Relaxed structures from a DFT study of a Si dangling bond (backed by three Si) near the interface of SiO2 on Si0.75Ge0.25(001) strained to Si

They can include metastable forms and reference structures, such as a clean host or a free molecule. Learned potentials proposed many of the starting structures, and made any amorphous part.

A reaction's end (FGe20H7O70Si113), relaxed in r2SCAN:
211
Lattice="10.8886 0 0 0 10.8886 0 0.5327 0.1803 30.2467" pbc="T T T"
O 2.807 8.189 0.122
O 8.37 2.729 0.245
Si 4.414 4.141 0.636
Si 1.667 7.077 0.565
Si 3.916 9.336 0.579
Si 1.305 1.264 0.745
Si 7.238 1.61 0.684
Si 9.234 9.086 0.845
Si 9.503 3.757 0.855
Si 7.542 7.324 0.907
Si 2.822 5.417 1.849
Si 5.578 8.194 1.908
Si 2.846 0.017 1.991
Si 5.709 2.787 2.043
Si 0.169 8.171 2.008
Si 8.271 10.865 2.048
Si 8.389 5.463 2.051
Si 0.072 2.582 2.211
Si 4.242 1.407 3.315
Si 1.521 4.067 3.328
Si 4.213 6.783 3.257
Si 7.017 4.121 3.437
Si 9.746 6.798 3.421
Si 1.508 9.544 3.379
Si 6.861 9.545 3.38
Si 9.595 1.263 3.513
Si 2.9 2.754 4.71
Ge 5.545 5.448 4.743
Si 2.898 8.161 4.683
Si 8.311 8.191 4.708
Si 8.324 2.733 4.81
Ge 0.175 5.396 4.796
Ge 0.12 10.812 4.837
Ge 5.528 10.903 4.781
Ge 1.53 1.388 6.141
Ge 6.96 6.837 6.144
Ge 6.944 1.386 6.194
Si 9.68 4.046 6.195
Si 4.21 4.072 6.161
Ge 1.565 6.825 6.157
Si 4.181 9.498 6.15
Si 9.623 9.468 6.2
Si 8.318 5.425 7.525
Si 11.02 8.145 7.541
Si 5.567 8.189 7.537
Si 2.857 10.869 7.53
Si 0.149 2.714 7.567
Si 5.564 2.748 7.556
Si 2.895 5.434 7.559
Si 8.31 10.872 7.563
Si 4.196 1.375 8.875
Si 9.658 1.361 8.926
Si 1.533 4.059 8.906
Si 6.966 4.077 8.905
Si 4.229 6.824 8.921
Si 9.666 6.782 8.89
Si 1.494 9.509 8.893
Si 6.935 9.524 8.911
Si 8.313 8.152 10.233
Si 2.899 2.73 10.283
Si 8.319 2.74 10.298
Ge 5.593 5.431 10.302
Ge 11.02 5.394 10.278
Si 2.868 8.194 10.28
Ge 5.537 10.904 10.274
Ge 11.014 10.851 10.307
Ge 1.55 1.363 11.692
Ge 6.906 1.41 11.705
Si 4.237 4.061 11.704
Si 9.672 4.057 11.714
Ge 1.53 6.786 11.678
Ge 6.995 6.823 11.711
Si 9.613 9.464 11.656
Si 4.181 9.561 11.69
Si 10.953 8.093 13.017
Si 5.572 8.23 13.006
Si 8.236 10.817 12.991
Si 11.055 2.712 13.058
Si 2.927 5.428 13.075
Si 8.353 5.424 13.109
Si 2.876 10.896 13.144
Si 5.557 2.776 13.17
Si 9.617 1.282 14.255
Si 1.436 9.42 14.322
Si 1.571 4.054 14.416
Si 4.283 6.882 14.382
Si 6.895 9.522 14.438
Si 6.994 4.129 14.516
Si 9.664 6.793 14.513
Si 4.205 1.412 14.566
Si 10.914 10.748 15.585
Si 8.393 2.645 15.713
Si 2.819 8.152 15.712
Ge 11.107 5.404 15.832
Si 8.289 8.218 15.815
Si 3.051 2.973 15.943
Ge 5.789 5.741 15.852
Ge 5.595 10.911 15.917
O 1.099 0.899 16.266
Si 10.098 3.606 16.996
Si 4.227 4.602 17.088
Si 1.829 6.57 17.138
Si 3.968 9.607 17.105
Si 9.441 9.757 17.104
Si 7.316 1.157 17.162
Si 0.842 1.996 17.433
O 2.348 2.616 17.443
Ge 6.952 7.183 17.513
O 3.045 5.6 17.661
O 8.388 10.902 17.66
H 3.035 10.535 17.803
O 5.037 3.976 18.354
H 9.671 3.969 18.36
O 10.015 8.967 18.424
O 6.821 2.009 18.463
O 1.122 7.211 18.457
Si 5.347 8.564 18.628
O 0.368 1.169 18.74
Si 6.339 3.409 19.116
O 7.567 4.477 19.155
O 9.606 6.423 19.207
Si 10.649 7.677 19.185
Si 8.023 6.032 19.391
O 5.944 9.863 19.462
O 4.767 7.54 19.784
Si 10.946 1.242 20.321
O 9.347 1.183 20.638
O 5.862 3.121 20.617
O 11.052 8.155 20.676
O 0.679 2.631 20.836
O 4.646 0.806 21.011
O 7.746 6.337 20.975
Si 5.649 10.431 20.957
O 0.718 10.8 20.986
O 3.263 3 21.209
Si 4.575 7.687 21.393
Si 4.713 2.363 21.457
O 1.589 4.99 21.618
Si 10.938 9.463 21.623
O 7.05 10.94 21.556
Si 8.612 0.299 21.793
Si 1.78 3.367 21.756
O 3.051 7.285 21.753
O 4.953 9.219 21.791
O 9.356 9.75 21.858
O 5.531 6.691 22.225
Si 7.029 6.125 22.42
Si 2.324 6.084 22.56
O 6.993 4.565 22.875
O 5.19 2.551 22.995
O 0.775 9.184 23.029
O 8.792 1.081 23.191
O 1.504 2.816 23.245
O 3.45 5.237 23.36
O 7.739 6.98 23.599
O 1.317 6.703 23.657
Si 6.2 3.511 23.828
H 1.971 3.185 24.003
Si 0.667 8.079 24.2
Si 8.086 1.202 24.634
O 10.025 7.786 24.551
O 7.201 2.556 24.66
O 5.34 4.369 24.899
Si 3.89 5.07 24.897
O 7.184 10.743 24.857
Si 8.578 7.248 24.958
O 2.744 4.101 25.524
O 1.403 8.625 25.513
O 3.954 6.512 25.607
O 9.263 1.358 25.737
O 5.393 8.762 25.744
O 8.718 5.844 25.768
O 7.909 8.408 25.89
Si 6.787 9.595 25.942
H 2.814 10.648 26.093
O 0.721 2.619 26.343
Si 4.538 7.656 26.589
Si 2.171 9.46 26.663
Si 10.118 2.177 26.835
Si 1.96 3.541 26.825
O 9.359 3.573 27.167
Si 8.915 5.138 27.215
O 3.301 8.448 27.274
O 6.679 10.405 27.328
O 2.974 2.634 27.682
O 5.072 4.226 27.653
O 1.501 4.82 27.693
O 5.457 6.891 27.705
O 1.11 9.937 27.797
O 5.257 1.494 27.967
O 7.492 5.17 27.956
O 10.064 5.992 28.01
O 10.315 1.134 28.08
Si 4.463 2.843 28.282
Si 5.95 5.446 28.289
Si 6.117 0.263 28.675
Si 0.534 5.529 28.772
Si 11.051 10.764 28.806
H 7.093 8.788 29.06
H 8.266 9.765 29.184
O 1.366 6.731 29.481
O 7.345 9.617 29.492
O 9.959 9.721 29.464
O 4.952 10.317 29.488
O 7.148 1.19 29.555
F 7.87 7.133 29.58
O 4.396 3.144 29.878
O 10.989 4.44 29.878
O 5.725 5.407 29.906
H 2.368 2.415 30.04
O 0.969 0.367 30.105

A reaction's end (FGe20H7O70Si113), relaxed in r2SCAN:
211
Lattice="10.8886 0 0 0 10.8886 0 0.5327 0.1803 30.2467" pbc="T T T"
O 2.821 8.24 0.146
O 8.302 2.742 0.235
Si 1.689 7.096 0.535
Si 4.453 4.127 0.587
Si 3.902 9.383 0.646
Si 1.273 1.343 0.697
Si 7.261 1.586 0.789
Si 9.393 3.853 0.794
Si 7.373 7.551 0.908
Si 9.154 9.204 0.875
Si 2.852 5.441 1.813
Si 8.258 5.585 1.948
Si 0.116 8.198 1.942
Si 2.797 0.1 1.975
Si 5.495 8.306 2.039
Si 10.904 2.682 2.141
Si 5.674 2.786 2.051
Si 8.301 0.053 2.181
Si 4.208 1.433 3.334
Si 1.509 4.109 3.285
Si 4.176 6.798 3.291
Si 1.464 9.567 3.331
Si 6.985 4.184 3.394
Si 9.686 6.832 3.354
Si 6.849 9.62 3.459
Si 9.633 1.368 3.555
Si 2.864 2.795 4.702
Ge 0.133 5.438 4.738
Si 2.85 8.201 4.672
Si 8.298 8.217 4.712
Ge 5.491 0.071 4.828
Si 8.301 2.815 4.801
Ge 5.526 5.473 4.753
Ge 0.128 10.851 4.833
Ge 1.521 1.421 6.15
Ge 1.51 6.862 6.133
Ge 6.942 6.868 6.146
Ge 6.924 1.458 6.194
Si 4.175 4.108 6.159
Si 9.663 4.103 6.188
Si 4.142 9.525 6.154
Si 9.604 9.515 6.189
Si 2.851 5.475 7.54
Si 8.3 5.465 7.53
Si 5.537 8.217 7.532
Si 10.988 8.185 7.537
Si 2.836 10.901 7.542
Si 8.283 10.916 7.549
Si 11.008 2.748 7.555
Si 5.533 2.794 7.562
Si 4.178 1.405 8.88
Si 9.631 1.394 8.919
Si 1.504 4.09 8.895
Si 6.942 4.114 8.906
Si 9.641 6.822 8.892
Si 4.194 6.852 8.911
Si 1.467 9.539 8.893
Si 6.908 9.559 8.897
Si 8.282 8.186 10.228
Si 2.87 2.759 10.276
Si 8.29 2.767 10.295
Ge 10.993 5.422 10.273
Ge 5.561 5.461 10.297
Si 2.84 8.22 10.277
Ge 5.516 10.929 10.275
Ge 10.982 10.88 10.302
Ge 1.523 1.388 11.685
Ge 6.885 1.432 11.707
Si 4.21 4.083 11.698
Si 9.647 4.08 11.708
Ge 1.505 6.807 11.675
Ge 6.966 6.85 11.703
Si 9.584 9.491 11.653
Si 4.156 9.583 11.687
Si 10.923 8.113 13.009
Si 5.545 8.25 13.003
Si 8.213 10.839 12.996
Si 11.025 2.73 13.054
Si 2.899 5.444 13.071
Si 8.323 5.443 13.101
Si 2.846 10.917 13.138
Si 5.527 2.793 13.165
Si 9.596 1.299 14.263
Si 1.405 9.44 14.314
Si 1.544 4.065 14.411
Si 4.258 6.895 14.372
Si 6.87 9.537 14.436
Si 6.969 4.14 14.508
Si 9.638 6.807 14.505
Si 4.176 1.426 14.564
Si 10.886 10.756 15.595
Si 8.362 2.657 15.716
Si 2.788 8.163 15.693
Ge 11.077 5.411 15.824
Ge 5.759 5.743 15.84
Si 8.263 8.226 15.81
Si 3.014 2.979 15.945
Ge 5.565 10.921 15.912
O 1.069 0.89 16.302
Si 10.071 3.613 16.996
Si 4.197 4.607 17.081
Si 1.804 6.579 17.117
Si 3.939 9.609 17.09
Si 9.41 9.759 17.109
Si 7.284 1.161 17.162
O 2.313 2.628 17.449
Si 0.809 2.001 17.453
Ge 6.93 7.174 17.495
O 3.019 5.613 17.648
O 8.359 10.908 17.661
H 3.015 10.528 17.811
O 5.003 3.98 18.35
H 9.652 3.981 18.36
O 1.098 7.225 18.433
O 9.984 8.972 18.434
O 6.781 2.003 18.466
Si 5.318 8.545 18.596
O 0.33 1.196 18.773
Si 6.303 3.408 19.112
O 7.537 4.469 19.137
O 9.585 6.415 19.179
Si 10.626 7.671 19.172
Si 8.004 6.021 19.37
O 5.912 9.841 19.435
O 4.737 7.514 19.745
Si 10.931 1.212 20.361
O 5.828 3.13 20.616
O 9.338 1.149 20.71
O 11.045 8.115 20.67
O 0.677 2.579 20.912
Si 5.629 10.391 20.936
O 4.657 0.786 21.009
O 7.746 6.314 20.96
O 0.71 10.753 20.981
O 3.26 2.949 21.303
Si 4.551 7.651 21.355
Si 4.728 2.334 21.485
O 7.041 10.85 21.54
O 1.585 4.95 21.637
Si 10.941 9.415 21.627
O 3.029 7.252 21.72
Si 8.59 0.221 21.822
Si 1.773 3.333 21.82
O 4.92 9.182 21.762
O 9.359 9.687 21.87
O 5.512 6.649 22.172
Si 7.013 6.103 22.396
Si 2.331 6.056 22.555
O 7.007 4.551 22.885
O 5.27 2.487 23.006
O 0.79 9.139 23.03
O 8.701 0.938 23.253
O 1.482 2.832 23.326
O 3.483 5.23 23.339
O 7.693 6.997 23.566
O 1.347 6.669 23.674
Si 6.242 3.479 23.846
H 1.919 3.258 24.071
Si 0.67 8.036 24.203
O 10.02 7.723 24.497
Si 8.122 1.182 24.729
O 7.255 2.553 24.706
O 5.343 4.325 24.895
Si 3.935 5.104 24.875
Si 8.575 7.187 24.908
O 7.216 10.794 25.212
O 4.087 6.566 25.535
O 1.37 8.58 25.537
O 2.745 4.229 25.552
O 8.682 5.742 25.647
O 9.42 1.349 25.678
O 7.957 8.315 25.916
O 5.444 8.839 25.973
Si 6.906 9.524 26.175
H 2.783 10.569 26.21
O 0.84 2.626 26.397
Si 4.577 7.63 26.653
Si 2.128 9.364 26.731
Si 10.221 2.161 26.816
Si 2.124 3.497 26.857
O 9.352 3.5 27.103
Si 9.062 5.095 27.088
O 3.27 8.336 27.308
O 3.286 2.552 27.462
O 5.456 4.139 27.631
O 10.429 5.846 27.562
O 5.497 6.803 27.714
O 6.977 10.081 27.722
O 1.044 9.815 27.858
O 5.521 1.445 27.957
O 1.776 4.605 27.958
O 7.768 5.342 28.037
O 10.377 1.134 28.062
Si 4.696 2.82 28.201
Si 6.176 5.446 28.31
Si 6.217 0.218 28.748
Si 0.656 5.505 28.715
Si 11.024 10.745 28.83
H 7.425 8.434 29.007
H 9.11 7.303 29.259
O 1.567 6.664 29.406
O 7.668 7.615 29.466
O 9.859 9.853 29.527
F 10.016 7.149 29.614
O 5.124 10.219 29.55
O 7.282 0.878 29.756
O 4.474 3.138 29.78
O 10.825 4.537 29.786
O 5.88 5.356 29.914
H 2.365 2.478 29.979
O 1.026 0.376 30.068

A reaction's end (FGe20H7O70Si113), relaxed in r2SCAN:
211
Lattice="10.8886 0 0 0 10.8886 0 0.5327 0.1803 30.2467" pbc="T T T"
O 2.83 8.253 0.148
O 8.3 2.752 0.237
Si 1.687 7.121 0.53
Si 4.457 4.158 0.583
Si 3.933 9.382 0.638
Si 1.285 1.347 0.688
Si 7.251 1.597 0.775
Si 9.395 3.862 0.786
Si 7.37 7.534 0.915
Si 9.136 9.197 0.87
Si 2.852 5.464 1.808
Si 0.108 8.206 1.948
Si 2.809 0.097 1.962
Si 5.666 2.796 2.042
Si 8.264 5.579 1.957
Si 10.92 2.698 2.125
Si 5.507 8.309 2.062
Si 8.296 0.063 2.162
Si 4.206 1.44 3.327
Si 1.515 4.124 3.28
Si 4.172 6.811 3.299
Si 1.466 9.578 3.325
Si 6.981 4.185 3.393
Si 9.684 6.837 3.36
Si 9.642 1.375 3.533
Si 6.856 9.633 3.465
Si 2.865 2.804 4.698
Ge 0.136 5.445 4.74
Si 2.845 8.21 4.673
Si 8.3 8.227 4.717
Ge 5.493 0.086 4.826
Si 8.304 2.814 4.791
Ge 5.524 5.478 4.752
Ge 0.128 10.862 4.825
Ge 1.521 1.43 6.145
Ge 1.509 6.871 6.136
Ge 6.941 6.874 6.145
Si 4.144 9.535 6.15
Ge 6.928 1.466 6.193
Si 4.176 4.114 6.159
Si 9.663 4.106 6.182
Si 9.609 9.525 6.188
Si 2.852 5.481 7.54
Si 8.3 5.47 7.526
Si 5.536 8.224 7.529
Si 10.988 8.193 7.538
Si 2.837 10.909 7.538
Si 8.284 10.923 7.548
Si 5.535 2.801 7.561
Si 11.008 2.754 7.553
Si 4.179 1.412 8.878
Si 9.632 1.4 8.918
Si 1.504 4.096 8.893
Si 6.943 4.121 8.905
Si 9.641 6.828 8.89
Si 4.195 6.859 8.909
Si 1.47 9.547 8.892
Si 6.908 9.565 8.895
Si 8.281 8.191 10.227
Si 2.871 2.765 10.274
Si 8.29 2.773 10.293
Ge 10.992 5.428 10.271
Ge 5.561 5.468 10.295
Si 2.841 8.227 10.276
Ge 5.516 10.935 10.273
Ge 10.983 10.885 10.301
Ge 1.523 1.394 11.684
Ge 6.886 1.436 11.705
Si 4.211 4.089 11.697
Si 9.647 4.085 11.707
Ge 1.505 6.813 11.673
Ge 6.966 6.855 11.704
Si 9.585 9.496 11.652
Si 4.157 9.589 11.685
Si 10.924 8.117 13.008
Si 5.544 8.255 13.003
Si 8.214 10.844 12.995
Si 11.024 2.735 13.054
Si 2.899 5.449 13.069
Si 8.323 5.447 13.101
Si 2.846 10.921 13.136
Si 5.529 2.798 13.163
Si 9.596 1.304 14.265
Si 1.404 9.444 14.313
Si 1.543 4.071 14.409
Si 4.256 6.9 14.373
Si 6.871 9.541 14.434
Si 6.97 4.144 14.509
Si 9.639 6.81 14.505
Si 4.177 1.431 14.559
Si 10.887 10.759 15.595
Si 8.362 2.661 15.72
Si 2.785 8.168 15.695
Ge 11.076 5.412 15.826
Ge 5.758 5.747 15.839
Si 8.264 8.228 15.809
Si 3.017 2.984 15.938
Ge 5.566 10.925 15.907
O 1.073 0.891 16.301
Si 10.075 3.612 17.001
Si 4.195 4.611 17.078
Si 1.8 6.582 17.121
Si 3.94 9.616 17.086
Si 9.41 9.76 17.109
Si 7.282 1.162 17.162
O 2.32 2.63 17.442
Si 0.817 2.001 17.455
Ge 6.93 7.176 17.494
O 3.016 5.616 17.647
O 8.359 10.91 17.659
H 3.018 10.535 17.811
O 4.997 3.978 18.345
H 9.659 3.982 18.366
O 1.092 7.223 18.439
O 9.981 8.972 18.434
O 6.772 1.998 18.468
Si 5.319 8.55 18.589
O 0.356 1.192 18.779
Si 6.296 3.406 19.109
O 7.533 4.464 19.123
O 9.577 6.415 19.181
Si 10.619 7.67 19.176
Si 7.997 6.014 19.369
O 5.92 9.84 19.43
O 4.728 7.52 19.733
Si 10.933 1.205 20.362
O 5.821 3.138 20.615
O 9.334 1.136 20.677
O 11.029 8.113 20.676
O 0.669 2.568 20.932
Si 5.625 10.396 20.928
O 4.651 0.79 20.987
O 7.734 6.289 20.96
O 0.702 10.745 20.994
O 3.251 2.946 21.302
Si 4.54 7.658 21.342
Si 4.721 2.333 21.479
O 7.032 10.861 21.54
O 1.578 4.946 21.642
Si 10.924 9.411 21.637
O 3.019 7.25 21.705
O 4.907 9.189 21.75
Si 8.584 0.232 21.807
Si 1.768 3.328 21.831
O 9.343 9.692 21.875
O 5.499 6.656 22.159
Si 6.992 6.1 22.395
Si 2.335 6.052 22.549
O 6.967 4.558 22.911
O 5.264 2.469 23
O 0.759 9.127 23.045
O 8.714 0.984 23.219
O 1.489 2.834 23.342
O 3.489 5.225 23.329
O 7.678 7.008 23.551
O 1.369 6.667 23.68
Si 6.215 3.464 23.86
H 1.891 3.293 24.087
Si 0.66 8.014 24.211
O 10.021 7.652 24.503
Si 8.136 1.186 24.704
O 7.245 2.543 24.707
O 5.29 4.273 24.918
Si 3.916 5.113 24.875
Si 8.554 7.169 24.899
O 7.257 10.768 25.146
O 4.125 6.58 25.507
O 2.681 4.314 25.568
O 8.607 5.706 25.621
O 1.343 8.569 25.552
O 9.439 1.361 25.65
O 7.976 8.309 25.912
O 5.471 8.844 25.963
Si 6.933 9.535 26.159
H 2.791 10.56 26.158
O 0.808 2.699 26.466
Si 4.607 7.636 26.637
Si 2.148 9.363 26.708
Si 10.195 2.169 26.823
Si 2.104 3.579 26.895
Si 9.048 5.071 27.047
O 9.255 3.466 27.113
O 3.289 8.338 27.283
O 3.305 2.639 27.435
O 10.472 5.764 27.425
O 5.566 4.127 27.646
O 5.506 6.794 27.702
O 6.998 10.166 27.659
O 1.088 9.833 27.858
O 10.355 1.112 28.05
O 5.486 1.45 27.982
O 1.791 4.665 28.027
O 7.832 5.454 28.081
Si 4.713 2.851 28.197
Si 6.213 5.468 28.321
Si 6.229 0.219 28.731
Si 0.605 5.572 28.711
Si 11.042 10.748 28.818
H 9.079 6.827 29.029
H 10.112 7.954 29.064
O 1.537 6.735 29.395
O 9.925 7.073 29.436
O 9.923 9.762 29.492
O 5.15 10.21 29.543
F 7.411 7.661 29.604
O 7.292 0.894 29.738
O 4.454 3.197 29.765
O 10.781 4.562 29.756
H 2.379 2.451 29.943
O 5.908 5.376 29.922
O 0.984 0.393 30.086

A reaction's end (FGe20H7O70Si113), relaxed in r2SCAN:
211
Lattice="10.8886 0 0 0 10.8886 0 0.5327 0.1803 30.2467" pbc="T T T"
O 2.811 8.201 0.114
O 8.359 2.732 0.222
Si 4.43 4.139 0.646
Si 1.667 7.098 0.576
Si 3.928 9.34 0.576
Si 7.22 1.622 0.674
Si 1.33 1.277 0.76
Si 9.508 3.738 0.841
Si 9.25 9.114 0.835
Si 7.57 7.339 0.895
Si 2.821 5.42 1.84
Si 5.592 8.19 1.898
Si 2.857 0.014 2.003
Si 8.401 5.458 2.019
Si 0.173 8.194 2.02
Si 8.268 10.881 2.028
Si 5.714 2.794 2.061
Si 0.068 2.575 2.213
Si 4.216 6.787 3.249
Si 4.244 1.412 3.324
Si 1.517 4.072 3.323
Si 7.027 4.137 3.433
Si 9.746 6.804 3.405
Si 1.516 9.55 3.392
Si 6.864 9.555 3.365
Si 9.582 1.268 3.512
Si 2.897 2.762 4.71
Ge 5.548 5.458 4.74
Si 2.905 8.165 4.685
Si 8.311 8.198 4.695
Si 8.325 2.745 4.811
Ge 0.169 5.402 4.789
Ge 0.116 10.821 4.835
Ge 5.534 10.906 4.78
Ge 1.525 1.397 6.141
Ge 6.961 6.849 6.141
Ge 6.944 1.395 6.192
Si 4.211 4.08 6.157
Si 9.681 4.054 6.197
Ge 1.564 6.829 6.151
Si 4.185 9.504 6.152
Si 9.621 9.472 6.195
Si 8.317 5.434 7.523
Si 5.569 8.197 7.539
Si 11.019 8.151 7.537
Si 2.855 10.876 7.527
Si 0.148 2.722 7.569
Si 5.562 2.755 7.554
Si 2.894 5.441 7.556
Si 8.31 10.879 7.56
Si 4.193 1.383 8.874
Si 9.656 1.368 8.926
Si 1.532 4.067 8.906
Si 6.964 4.085 8.903
Si 4.226 6.831 8.919
Si 9.665 6.791 8.888
Si 1.492 9.516 8.89
Si 6.935 9.534 8.911
Si 8.312 8.161 10.233
Si 2.897 2.738 10.283
Si 8.315 2.748 10.297
Ge 5.59 5.438 10.3
Ge 11.018 5.403 10.278
Si 2.865 8.202 10.279
Ge 5.534 10.912 10.274
Ge 11.012 10.858 10.305
Ge 1.547 1.371 11.691
Ge 6.902 1.419 11.706
Si 4.233 4.07 11.704
Si 9.669 4.065 11.713
Ge 1.526 6.795 11.679
Ge 6.991 6.831 11.709
Si 9.61 9.473 11.656
Si 4.177 9.569 11.69
Si 10.949 8.104 13.017
Si 5.568 8.238 13.007
Si 8.232 10.825 12.992
Si 11.051 2.72 13.058
Si 2.924 5.436 13.076
Si 8.349 5.432 13.108
Si 2.872 10.905 13.145
Si 5.551 2.784 13.171
Si 9.613 1.291 14.255
Si 1.431 9.431 14.324
Si 1.567 4.061 14.417
Si 4.279 6.89 14.383
Si 6.889 9.531 14.439
Si 6.988 4.138 14.515
Si 9.658 6.803 14.511
Si 4.197 1.422 14.57
Si 10.907 10.756 15.588
Si 8.386 2.654 15.71
Si 2.815 8.162 15.713
Ge 11.102 5.415 15.828
Si 8.281 8.224 15.817
Ge 5.782 5.747 15.855
Ge 5.59 10.92 15.919
Si 3.04 2.979 15.952
O 1.085 0.906 16.28
Si 10.087 3.623 16.991
Si 4.22 4.608 17.093
Si 1.824 6.578 17.136
Si 3.963 9.616 17.108
Si 9.431 9.764 17.104
Si 7.311 1.168 17.162
Si 0.823 2.01 17.438
O 2.331 2.627 17.451
Ge 6.945 7.189 17.518
O 3.038 5.61 17.663
O 8.381 10.911 17.662
H 3.03 10.543 17.808
O 5.031 3.988 18.362
H 9.655 3.988 18.353
O 10.006 8.975 18.425
O 6.818 2.022 18.464
O 1.113 7.218 18.454
Si 5.341 8.571 18.631
O 11.217 1.194 18.745
Si 6.333 3.418 19.123
O 7.558 4.488 19.172
O 9.597 6.432 19.215
Si 10.641 7.684 19.183
Si 8.015 6.043 19.403
O 5.938 9.867 19.47
O 4.76 7.545 19.785
Si 10.925 1.256 20.33
O 5.854 3.122 20.622
O 9.331 1.2 20.678
O 11.049 8.163 20.673
O 0.668 2.639 20.846
O 4.638 0.808 21.019
O 7.745 6.351 20.991
Si 5.639 10.432 20.965
O 0.705 10.809 20.976
O 3.256 3.002 21.215
Si 4.564 7.69 21.393
Si 4.706 2.366 21.463
O 1.583 4.995 21.612
Si 10.934 9.472 21.616
O 7.037 10.934 21.574
Si 8.598 0.295 21.819
Si 1.774 3.374 21.759
O 3.038 7.292 21.751
O 4.94 9.22 21.796
O 9.351 9.751 21.86
O 5.518 6.691 22.226
Si 7.016 6.131 22.43
Si 2.309 6.091 22.556
O 6.987 4.569 22.879
O 5.182 2.556 23.002
O 0.78 9.198 23.019
O 8.761 1.045 23.236
O 1.499 2.829 23.253
O 3.433 5.25 23.362
O 1.289 6.707 23.642
O 7.706 6.98 23.628
Si 6.189 3.519 23.834
H 1.976 3.195 24.005
Si 0.652 8.089 24.183
O 10.001 7.819 24.518
Si 8.071 1.212 24.68
O 7.188 2.569 24.675
O 5.33 4.386 24.899
Si 3.886 5.1 24.898
Si 8.575 7.261 24.965
O 7.17 10.771 24.985
O 2.741 4.135 25.538
O 1.382 8.618 25.504
O 3.964 6.55 25.59
O 9.26 1.394 25.761
O 8.77 5.856 25.772
O 5.401 8.799 25.813
O 7.917 8.398 25.933
Si 6.807 9.594 26.049
H 2.824 10.636 26.022
O 0.714 2.637 26.348
Si 4.521 7.679 26.608
Si 2.161 9.478 26.629
Si 1.926 3.595 26.825
Si 10.123 2.188 26.865
O 9.375 3.596 27.204
Si 8.902 5.141 27.217
O 3.27 8.463 27.271
O 6.735 10.338 27.484
O 1.404 4.897 27.628
O 2.925 2.726 27.738
O 5.061 4.259 27.653
O 5.406 6.901 27.73
O 1.11 9.997 27.743
O 5.197 1.518 27.878
O 7.472 5.204 27.934
O 10.308 1.151 28.107
O 9.976 6.039 28.107
Si 4.441 2.883 28.272
Si 5.934 5.478 28.304
Si 6.046 0.346 28.656
Si 11.393 5.556 28.79
Si 11.065 10.771 28.807
H 8.643 7.136 28.961
H 7.564 8.818 29.358
O 1.343 6.747 29.499
O 7.851 7.412 29.454
O 10.06 9.678 29.477
O 4.954 10.356 29.498
O 7.061 1.25 29.553
F 7.406 9.711 29.771
O 4.455 3.13 29.874
O 11.001 4.421 29.861
O 5.746 5.41 29.921
O 1.034 0.412 30.059
H 2.425 2.475 30.124
